Relaxed surfaces of NbTi2O6 (P42/mnm)

Miller indices refer to the conventional cell with roughly a = 4.7 Å, c = 9.0 Å. A slab's termination, or an adsorbate's site, needn't be the most stable one. Unless it was free, the lattice is the bulk crystal's, which may come from another functional.

A (110) slab with N added as an adsorbate (1 N, 6 Nb, 36 O and 12 Ti atoms, net moment 2.7 μB), relaxed in RPBE with the first 33 atoms held:
55
Lattice="6.7342 0 0 0 9.0597 0 0 0 24.1539" pbc="T T F"
O 0 0 6.222
O 0 2.993 6.207
O 0 6.067 6.207
O 2.092 1.5 7.235
O 4.642 1.5 7.235
O 2.096 4.53 7.219
O 4.638 4.53 7.219
O 2.092 7.56 7.235
O 4.642 7.56 7.235
Ti 0 1.481 7.305
Nb 0 4.53 7.335
Ti 0 7.578 7.305
Ti 3.367 3.025 7.526
Ti 3.367 6.035 7.526
Nb 3.367 0 7.661
O 0 0 8.798
O 0 3.049 8.804
O 0 6.011 8.804
O 3.367 3.007 9.371
O 3.367 6.053 9.371
O 3.367 0 9.501
Nb 0 0 10.827
O 1.365 1.517 10.827
O 5.369 1.517 10.827
Ti 3.367 1.69 10.827
Ti 0 3.021 10.827
O 1.36 4.53 10.827
Nb 3.367 4.53 10.827
O 5.374 4.53 10.827
Ti 0 6.038 10.827
Ti 3.367 7.37 10.827
O 1.365 7.543 10.827
O 5.369 7.543 10.827
O 3.383 -0.001 12.14
O 3.364 2.992 12.104
O 3.364 6.068 12.103
O 6.722 2.942 12.743
O 6.722 6.117 12.743
O 0.01 0 12.846
O 2 4.531 13.829
O 4.671 4.531 13.909
Nb 3.457 9.058 14.017
Nb 6.598 4.532 14.118
Ti 0.102 1.479 14.339
Ti 0.102 7.585 14.341
O 2.037 1.478 14.484
O 4.551 1.49 14.452
O 2.037 7.583 14.486
O 4.552 7.57 14.452
Ti 3.238 3.224 14.612
Ti 3.238 5.831 14.616
O 6.71 3.062 15.328
O 6.711 5.999 15.329
O 6.668 0.001 15.413
N 3.285 4.526 15.903

A (110) slab with N added as an adsorbate (1 N, 6 Nb, 36 O and 12 Ti atoms, net moment 1.1 μB), relaxed in RPBE with the first 33 atoms held:
55
Lattice="6.7342 0 0 0 9.0597 0 0 0 24.1539" pbc="T T F"
O 0 0 6.222
O 0 2.993 6.207
O 0 6.067 6.207
O 2.092 1.5 7.235
O 4.642 1.5 7.235
O 2.096 4.53 7.219
O 4.638 4.53 7.219
O 2.092 7.56 7.235
O 4.642 7.56 7.235
Ti 0 1.481 7.305
Nb 0 4.53 7.335
Ti 0 7.578 7.305
Ti 3.367 3.025 7.526
Ti 3.367 6.035 7.526
Nb 3.367 0 7.661
O 0 0 8.798
O 0 3.049 8.804
O 0 6.011 8.804
O 3.367 3.007 9.371
O 3.367 6.053 9.371
O 3.367 0 9.501
Nb 0 0 10.827
O 1.365 1.517 10.827
O 5.369 1.517 10.827
Ti 3.367 1.69 10.827
Ti 0 3.021 10.827
O 1.36 4.53 10.827
Nb 3.367 4.53 10.827
O 5.374 4.53 10.827
Ti 0 6.038 10.827
Ti 3.367 7.37 10.827
O 1.365 7.543 10.827
O 5.369 7.543 10.827
O 3.367 0.01 11.814
O 3.367 3.043 12.223
O 3.367 6.031 12.222
O 0 3.004 12.788
O 0 5.971 12.767
O 0 9.029 12.799
Ti 3.367 3.065 14.108
Ti 3.367 6.162 14.103
Ti 0 1.72 14.315
Ti 0 7.768 14.342
O 2.066 1.744 14.413
O 4.668 1.744 14.413
O 2.093 4.62 14.375
O 4.641 4.62 14.375
Nb 0 4.726 14.35
O 2.057 7.496 14.381
O 4.677 7.496 14.381
Nb 3.367 0.083 14.896
O 0 0.129 15.378
O 0 3.136 15.435
O 0 6.162 15.465
N 3.367 0.054 16.579

A (110) slab (6 Nb, 36 O and 12 Ti atoms, net moment 0.6 μB), relaxed in RPBE with the first 33 atoms held:
54
Lattice="6.7342 0 0 0 9.0597 0 0 0 24.1539" pbc="T T F"
O 0 0 6.222
O 0 2.993 6.207
O 0 6.067 6.207
O 2.092 1.5 7.235
O 4.642 1.5 7.235
O 2.096 4.53 7.219
O 4.638 4.53 7.219
O 2.092 7.56 7.235
O 4.642 7.56 7.235
Ti 0 1.481 7.305
Nb 0 4.53 7.335
Ti 0 7.578 7.305
Ti 3.367 3.025 7.526
Ti 3.367 6.035 7.526
Nb 3.367 0 7.661
O 0 0 8.798
O 0 3.049 8.804
O 0 6.011 8.804
O 3.367 3.007 9.371
O 3.367 6.053 9.371
O 3.367 0 9.501
Nb 0 0 10.827
O 1.365 1.517 10.827
O 5.369 1.517 10.827
Ti 3.367 1.69 10.827
Ti 0 3.021 10.827
O 1.36 4.53 10.827
Nb 3.367 4.53 10.827
O 5.374 4.53 10.827
Ti 0 6.038 10.827
Ti 3.367 7.37 10.827
O 1.365 7.543 10.827
O 5.369 7.543 10.827
O 3.367 0 12.154
O 3.367 3.009 12.281
O 3.368 6.051 12.281
O 0 6.01 12.848
O 0 3.046 12.85
O 6.733 9.058 12.856
Nb 3.366 0.002 13.994
Ti 3.364 3.02 14.127
Ti 3.365 6.043 14.127
Ti 6.733 1.486 14.347
Nb 6.731 4.534 14.322
Ti 0 7.584 14.348
O 2.089 1.506 14.423
O 4.642 1.507 14.424
O 2.098 4.531 14.428
O 4.633 4.531 14.427
O 2.088 7.557 14.422
O 4.642 7.556 14.426
O 6.733 0.004 15.43
O 6.732 2.997 15.447
O -0.001 6.068 15.447
